Relaxed crystal structures

LiHf3Rh4 (P4/mmm), relaxed in r2SCAN:
{"group": "P4/mmm", "cell": {"a": 3.259, "c": 12.18}, "sites": [["Li", "1a", 0, 0, 0], ["Hf", "1b", 0, 0, 0.5], ["Hf", "2g", 0, 0, 0.2306], ["Rh", "2h", 0.5, 0.5, 0.1177], ["Rh", "2h", 0.5, 0.5, 0.3722]]}

Ho3HfRh4 (P4/mmm), relaxed in r2SCAN:
{"group": "P4/mmm", "cell": {"a": 3.325, "c": 13.635}, "sites": [["Ho", "1a", 0, 0, 0], ["Ho", "2g", 0, 0, 0.2523], ["Hf", "1b", 0, 0, 0.5], ["Rh", "2h", 0.5, 0.5, 0.1281], ["Rh", "2h", 0.5, 0.5, 0.389]]}

Mg3Rh4Al (P4/mmm), relaxed in r2SCAN:
{"group": "P4/mmm", "cell": {"a": 3.043, "c": 12.368}, "sites": [["Mg", "1a", 0, 0, 0], ["Mg", "2g", 0, 0, 0.253], ["Rh", "2h", 0.5, 0.5, 0.1272], ["Rh", "2h", 0.5, 0.5, 0.3849], ["Al", "1b", 0, 0, 0.5]]}
